Relaxed surfaces of La6N5F (C2/c)

Miller indices refer to the conventional cell with roughly a = 6.5 Å, b = 11.2 Å, c = 12.4 Å, beta = 100.0°. A slab's termination, or an adsorbate's site, needn't be the most stable one. Unless it was free, the lattice is the bulk crystal's, which may come from another functional.

A (101) slab (6 F, 36 La and 30 N atoms), relaxed in RPBE with the first 24 atoms held:
72
Lattice="11.3336 0 0 0 15.0951 0 0 0 21.1845" pbc="T T F"
La 10.39 0.922 10.488
N 0.972 2.811 10.549
La 6.611 8.47 10.488
N 4.695 10.359 10.549
La 2.735 1.014 10.624
La 6.709 1.055 10.592
N 8.5 2.845 10.592
N 4.695 2.878 10.635
La 10.291 4.634 10.593
La 2.932 4.675 10.56
F 0.932 6.618 10.592
N 4.723 6.618 10.592
N 8.515 6.618 10.592
La 2.932 8.561 10.624
La 10.291 8.603 10.592
N 0.972 10.426 10.635
N 8.5 10.392 10.592
La 2.735 12.223 10.56
La 6.709 12.181 10.593
N 0.944 14.166 10.592
F 4.735 14.166 10.592
N 8.486 14.166 10.592
La 6.611 4.767 10.696
La 10.39 12.315 10.696
La 0.934 6.542 7.727
La 4.733 14.089 7.727
F 6.552 4.775 7.776
F 10.448 12.323 7.776
La 8.62 2.785 7.969
La 0.923 2.907 8.044
La 8.62 6.716 8.047
La 8.381 10.332 7.969
La 4.744 10.454 8.044
La 8.381 14.264 8.047
N 3.011 0.843 8.072
N 6.613 0.876 8.076
N 10.226 1.101 8.087
La 4.657 2.643 8.063
N 10.438 4.729 8.089
N 2.729 4.911 8.053
La 4.525 6.675 8.051
N 2.656 8.391 8.072
N 10.387 8.424 8.076
N 6.774 8.648 8.087
La 1.01 10.191 8.063
N 6.563 12.277 8.089
N 2.938 12.458 8.053
La 1.141 14.222 8.051
N 2.938 0.778 13.132
N 6.563 0.96 13.095
La 4.744 2.782 13.141
La 1.01 3.046 13.122
N 6.774 4.589 13.098
N 2.656 4.846 13.112
N 10.387 4.813 13.109
La 8.62 6.52 13.138
La 4.525 6.562 13.133
N 2.729 8.326 13.132
N 10.438 8.508 13.095
La 0.923 10.33 13.141
La 4.657 10.593 13.122
N 10.226 12.136 13.098
N 3.011 12.393 13.112
N 6.613 12.361 13.109
La 1.141 14.11 13.133
La 8.381 14.068 13.138
La 8.381 2.904 13.215
La 8.62 10.452 13.215
F 10.448 0.914 13.408
F 6.552 8.461 13.408
La 0.934 6.695 13.458
La 4.733 14.243 13.458

A (101) slab with N added as an adsorbate (6 F, 36 La and 31 N atoms), relaxed in RPBE with the first 48 atoms held:
73
Lattice="11.3336 0 0 0 15.0951 0 0 0 21.1845" pbc="T T F"
F 6.552 4.775 6.526
La 0.934 6.542 6.477
F 10.448 12.323 6.526
La 4.733 14.089 6.477
La 8.62 2.785 6.719
La 8.381 10.332 6.719
N 3.011 0.843 6.822
N 6.613 0.876 6.826
N 10.226 1.101 6.837
La 4.657 2.643 6.813
La 0.923 2.907 6.794
N 10.438 4.729 6.839
N 2.729 4.911 6.803
La 4.525 6.675 6.801
La 8.62 6.716 6.797
N 2.656 8.391 6.822
N 10.387 8.424 6.826
N 6.774 8.648 6.837
La 1.01 10.191 6.813
La 4.744 10.454 6.794
N 6.563 12.277 6.839
N 2.938 12.458 6.803
La 1.141 14.222 6.801
La 8.381 14.264 6.797
La 10.39 0.922 9.238
La 6.611 8.47 9.238
La 6.709 1.055 9.342
N 0.972 2.811 9.299
N 8.5 2.845 9.342
La 10.291 4.634 9.343
La 2.932 4.675 9.31
F 0.932 6.618 9.342
N 4.723 6.618 9.342
N 8.515 6.618 9.342
La 10.291 8.603 9.342
N 4.695 10.359 9.299
N 8.5 10.392 9.342
La 2.735 12.223 9.31
La 6.709 12.181 9.343
N 0.944 14.166 9.342
F 4.735 14.166 9.342
N 8.486 14.166 9.342
La 2.735 1.014 9.374
N 4.695 2.878 9.385
La 6.611 4.767 9.446
La 2.932 8.561 9.374
N 0.972 10.426 9.385
La 10.39 12.315 9.446
N 2.885 12.306 11.617
N 10.278 12.123 11.834
N 2.933 0.753 11.872
N 6.565 0.956 11.879
La 4.753 2.752 11.904
La 1.001 3.091 11.884
N 6.717 4.539 11.861
N 2.662 4.881 11.86
N 10.485 4.896 11.871
La 4.544 6.54 11.892
La 8.659 6.542 11.886
N 2.848 8.427 11.869
N 10.408 8.463 11.851
N 6.681 12.379 11.855
La 8.367 14.09 11.892
La 8.352 2.891 11.953
La 0.969 10.412 11.969
La 4.588 10.526 11.99
La 8.62 10.468 11.965
La 1.141 14.096 11.975
F 10.516 0.895 12.176
La 0.927 6.72 12.197
F 6.488 8.56 12.161
La 4.702 14.171 12.195
N 2.893 12.269 12.993

A (101) slab with N added as an adsorbate (6 F, 36 La and 31 N atoms), relaxed in RPBE with the first 48 atoms held:
73
Lattice="11.3336 0 0 0 15.0951 0 0 0 21.1845" pbc="T T F"
F 6.552 4.775 6.526
La 0.934 6.542 6.477
F 10.448 12.323 6.526
La 4.733 14.089 6.477
La 8.62 2.785 6.719
La 8.381 10.332 6.719
N 3.011 0.843 6.822
N 6.613 0.876 6.826
N 10.226 1.101 6.837
La 4.657 2.643 6.813
La 0.923 2.907 6.794
N 10.438 4.729 6.839
N 2.729 4.911 6.803
La 4.525 6.675 6.801
La 8.62 6.716 6.797
N 2.656 8.391 6.822
N 10.387 8.424 6.826
N 6.774 8.648 6.837
La 1.01 10.191 6.813
La 4.744 10.454 6.794
N 6.563 12.277 6.839
N 2.938 12.458 6.803
La 1.141 14.222 6.801
La 8.381 14.264 6.797
La 10.39 0.922 9.238
La 6.611 8.47 9.238
La 6.709 1.055 9.342
N 0.972 2.811 9.299
N 8.5 2.845 9.342
La 10.291 4.634 9.343
La 2.932 4.675 9.31
F 0.932 6.618 9.342
N 4.723 6.618 9.342
N 8.515 6.618 9.342
La 10.291 8.603 9.342
N 4.695 10.359 9.299
N 8.5 10.392 9.342
La 2.735 12.223 9.31
La 6.709 12.181 9.343
N 0.944 14.166 9.342
F 4.735 14.166 9.342
N 8.486 14.166 9.342
La 2.735 1.014 9.374
N 4.695 2.878 9.385
La 6.611 4.767 9.446
La 2.932 8.561 9.374
N 0.972 10.426 9.385
La 10.39 12.315 9.446
F 8.499 8.529 11.148
N 6.446 0.906 11.832
N 2.623 4.596 11.823
N 10.226 4.567 11.85
N 6.867 4.685 11.841
N 10.214 12.21 11.83
N 2.816 12.615 11.811
N 2.991 0.869 11.885
La 4.677 2.754 11.922
La 0.984 3.012 11.91
N 2.853 8.433 11.886
N 11.038 8.437 11.922
N 6.791 12.388 11.854
La 1.109 14.145 11.906
La 8.398 14.157 11.875
La 8.406 2.877 11.959
La 8.589 6.393 12.027
La 4.764 6.692 11.993
La 0.943 10.339 11.963
La 4.682 10.309 12.006
N 6.022 8.544 12.074
La 8.465 10.633 12.116
F 10.348 0.946 12.224
La 4.705 14.223 12.192
La 1.131 6.761 12.301

A (13-3) slab (6 F, 36 La and 30 N atoms), relaxed in RPBE with the first 24 atoms held:
72
Lattice="11.3385 0 0 -3.7709 15.08 0 0 0 21.2562" pbc="T T F"
La -0.95 4.692 10.519
La 6.612 12.276 10.49
La 2.726 0.912 10.598
La 6.697 0.911 10.603
N 0.93 2.844 10.618
F 4.723 2.858 10.637
N 8.496 2.851 10.628
La 6.705 4.834 10.628
N 0.973 6.594 10.585
N 8.498 6.621 10.628
La -1.047 8.409 10.628
La 2.921 8.45 10.603
F 0.935 10.385 10.619
N 4.728 10.399 10.638
N 8.501 10.392 10.628
N -2.775 14.161 10.624
N 0.944 14.161 10.628
N 4.662 14.161 10.633
La 2.737 4.792 10.653
N 4.685 6.649 10.671
La 6.608 8.55 10.737
La -1.039 12.332 10.653
La 2.932 12.331 10.658
La 10.385 0.966 10.766
La 4.73 2.755 7.734
F 10.395 0.983 7.824
F 6.543 8.476 7.756
La 0.92 10.32 7.802
La 8.592 6.533 8.041
La -2.773 14.042 8.003
La 4.637 14.054 8.006
N 6.498 0.98 8.105
N 2.913 1.123 8.092
La 1.129 2.94 8.084
La 8.381 2.946 8.084
N 2.988 4.618 8.113
N 6.603 4.663 8.102
N -1.113 4.86 8.111
La 4.673 6.396 8.104
La 0.918 6.722 8.072
N -0.808 8.617 8.1
N 2.654 8.714 8.093
La 4.572 10.428 8.072
La 8.6 10.445 8.087
N -1.167 12.221 8.102
N 3.013 12.259 8.1
N 6.644 12.474 8.128
La 0.957 14.215 8.123
N 10.352 0.769 13.128
N 6.771 8.383 13.145
N 2.669 8.625 13.143
La 0.93 14.108 13.133
N 2.645 0.983 13.156
N 6.825 1.022 13.154
La 1.086 2.814 13.184
La 8.396 2.797 13.169
N 3.004 4.529 13.163
N 6.466 4.626 13.156
La 4.74 6.521 13.185
La 8.405 6.709 13.215
La 0.984 6.847 13.152
N -0.945 8.579 13.154
La 4.529 10.303 13.173
La 8.615 10.297 13.172
N 2.745 12.12 13.164
N -0.84 12.263 13.151
La -2.75 14.268 13.25
La 4.66 14.281 13.253
F 6.602 12.26 13.432
La 4.738 2.922 13.454
F -0.885 4.767 13.5
La 0.928 10.488 13.523

A (13-3) slab with N added as an adsorbate (6 F, 36 La and 31 N atoms), relaxed in RPBE with the first 48 atoms held:
73
Lattice="11.3385 0 0 -3.7709 15.08 0 0 0 21.2562" pbc="T T F"
La 4.73 2.755 6.484
F 6.543 8.476 6.506
F 10.395 0.983 6.574
La 0.92 10.32 6.552
N 2.913 1.123 6.842
La 1.129 2.94 6.834
La 8.381 2.946 6.834
La 8.592 6.533 6.791
La 0.918 6.722 6.822
N 2.654 8.714 6.843
La 4.572 10.428 6.822
La 8.6 10.445 6.837
La -2.773 14.042 6.753
La 4.637 14.054 6.756
N 6.498 0.98 6.855
N 2.988 4.618 6.863
N 6.603 4.663 6.852
N -1.113 4.86 6.861
La 4.673 6.396 6.854
N -0.808 8.617 6.85
N -1.167 12.221 6.852
N 3.013 12.259 6.85
N 6.644 12.474 6.878
La 0.957 14.215 6.873
La 6.612 12.276 9.24
La 2.726 0.912 9.348
La -0.95 4.692 9.269
N 0.973 6.594 9.335
La 6.697 0.911 9.353
N 0.93 2.844 9.368
F 4.723 2.858 9.387
N 8.496 2.851 9.378
La 2.737 4.792 9.403
La 6.705 4.834 9.378
N 4.685 6.649 9.421
N 8.498 6.621 9.378
La -1.047 8.409 9.378
La 2.921 8.45 9.353
F 0.935 10.385 9.369
N 4.728 10.399 9.388
N 8.501 10.392 9.378
La -1.039 12.332 9.403
La 2.932 12.331 9.408
N -2.775 14.161 9.374
N 0.944 14.161 9.378
N 4.662 14.161 9.383
La 10.385 0.966 9.516
La 6.608 8.55 9.487
N 2.796 8.535 11.659
N 10.384 0.755 11.886
N 2.603 0.993 11.902
N 6.829 1.029 11.908
La 1.069 2.802 11.933
La 8.383 2.8 11.923
N 3.003 4.554 11.899
N 6.476 4.603 11.91
N 6.722 8.403 11.887
N -0.986 8.542 11.913
La 8.661 10.306 11.932
N -0.785 12.194 11.912
N 2.725 12.188 11.915
La 0.933 14.063 11.901
La 4.671 6.581 12.016
La 8.39 6.725 11.977
La 0.994 6.846 12.005
La 4.58 10.269 12.002
La -2.768 14.285 11.999
La 4.648 14.275 12.005
La 4.744 2.947 12.206
F 6.523 12.21 12.211
F -0.834 4.903 12.254
La 0.998 10.447 12.257
N 2.805 8.511 13.032

A (13-3) slab with N added as an adsorbate (6 F, 36 La and 31 N atoms), relaxed in RPBE with the first 48 atoms held:
73
Lattice="11.3385 0 0 -3.7709 15.08 0 0 0 21.2562" pbc="T T F"
La 4.73 2.755 6.484
F 6.543 8.476 6.506
F 10.395 0.983 6.574
La 0.92 10.32 6.552
N 2.913 1.123 6.842
La 1.129 2.94 6.834
La 8.381 2.946 6.834
La 8.592 6.533 6.791
La 0.918 6.722 6.822
N 2.654 8.714 6.843
La 4.572 10.428 6.822
La 8.6 10.445 6.837
La -2.773 14.042 6.753
La 4.637 14.054 6.756
N 6.498 0.98 6.855
N 2.988 4.618 6.863
N 6.603 4.663 6.852
N -1.113 4.86 6.861
La 4.673 6.396 6.854
N -0.808 8.617 6.85
N -1.167 12.221 6.852
N 3.013 12.259 6.85
N 6.644 12.474 6.878
La 0.957 14.215 6.873
La 6.612 12.276 9.24
La 2.726 0.912 9.348
La -0.95 4.692 9.269
N 0.973 6.594 9.335
La 6.697 0.911 9.353
N 0.93 2.844 9.368
F 4.723 2.858 9.387
N 8.496 2.851 9.378
La 2.737 4.792 9.403
La 6.705 4.834 9.378
N 4.685 6.649 9.421
N 8.498 6.621 9.378
La -1.047 8.409 9.378
La 2.921 8.45 9.353
F 0.935 10.385 9.369
N 4.728 10.399 9.388
N 8.501 10.392 9.378
La -1.039 12.332 9.403
La 2.932 12.331 9.408
N -2.775 14.161 9.374
N 0.944 14.161 9.378
N 4.662 14.161 9.383
La 10.385 0.966 9.516
La 6.608 8.55 9.487
N 10.2 0.834 11.849
N 2.651 8.29 11.826
N 2.657 12.574 11.834
N 6.738 1.015 11.886
N 2.61 1.068 11.867
La 8.401 2.774 11.921
La 1.084 2.871 11.927
N 2.984 4.546 11.911
N 6.414 4.57 11.885
La 0.923 6.831 11.901
N -1.175 8.333 11.897
N 6.71 8.315 11.903
N -1.231 12.485 11.88
La 0.88 14.079 11.914
La 4.648 6.541 11.983
La 8.37 6.684 12.017
La -2.431 10.323 11.997
La -2.784 14.293 12.048
F 6.667 12.347 12.143
La 4.551 14.271 12.094
La 4.738 2.909 12.218
La 5.078 10.272 12.241
F -0.967 4.67 12.3
La 1.869 10.453 13.031
N 3.757 10.384 13.913

A (13-3) slab with N added as an adsorbate (6 F, 36 La and 31 N atoms), relaxed in RPBE with the first 48 atoms held:
73
Lattice="11.3385 0 0 -3.7709 15.08 0 0 0 21.2562" pbc="T T F"
La 4.73 2.755 6.484
F 6.543 8.476 6.506
F 10.395 0.983 6.574
La 0.92 10.32 6.552
N 2.913 1.123 6.842
La 1.129 2.94 6.834
La 8.381 2.946 6.834
La 8.592 6.533 6.791
La 0.918 6.722 6.822
N 2.654 8.714 6.843
La 4.572 10.428 6.822
La 8.6 10.445 6.837
La -2.773 14.042 6.753
La 4.637 14.054 6.756
N 6.498 0.98 6.855
N 2.988 4.618 6.863
N 6.603 4.663 6.852
N -1.113 4.86 6.861
La 4.673 6.396 6.854
N -0.808 8.617 6.85
N -1.167 12.221 6.852
N 3.013 12.259 6.85
N 6.644 12.474 6.878
La 0.957 14.215 6.873
La 6.612 12.276 9.24
La 2.726 0.912 9.348
La -0.95 4.692 9.269
N 0.973 6.594 9.335
La 6.697 0.911 9.353
N 0.93 2.844 9.368
F 4.723 2.858 9.387
N 8.496 2.851 9.378
La 2.737 4.792 9.403
La 6.705 4.834 9.378
N 4.685 6.649 9.421
N 8.498 6.621 9.378
La -1.047 8.409 9.378
La 2.921 8.45 9.353
F 0.935 10.385 9.369
N 4.728 10.399 9.388
N 8.501 10.392 9.378
La -1.039 12.332 9.403
La 2.932 12.331 9.408
N -2.775 14.161 9.374
N 0.944 14.161 9.378
N 4.662 14.161 9.383
La 10.385 0.966 9.516
La 6.608 8.55 9.487
F 10.373 2.859 11.247
N 10.397 0.224 11.807
N 6.385 8.442 11.848
N 6.739 0.975 11.892
N 2.73 1.075 11.901
N 2.984 4.477 11.904
N 6.487 4.582 11.881
N -0.929 8.699 11.881
N 2.893 8.726 11.863
La 8.681 10.366 11.93
N -0.864 12.122 11.9
N 2.608 12.302 11.874
La 0.948 14.102 11.915
La 4.735 6.608 11.97
La 0.851 6.735 11.988
La 4.665 10.258 11.961
La -2.742 14.224 12.041
La 1.186 2.904 12.098
La 8.218 2.893 12.067
N -0.951 5.408 12.063
La 8.543 6.671 12.055
La 4.627 14.211 12.062
La 4.687 2.863 12.219
La 0.979 10.461 12.243
F 6.689 12.148 12.28
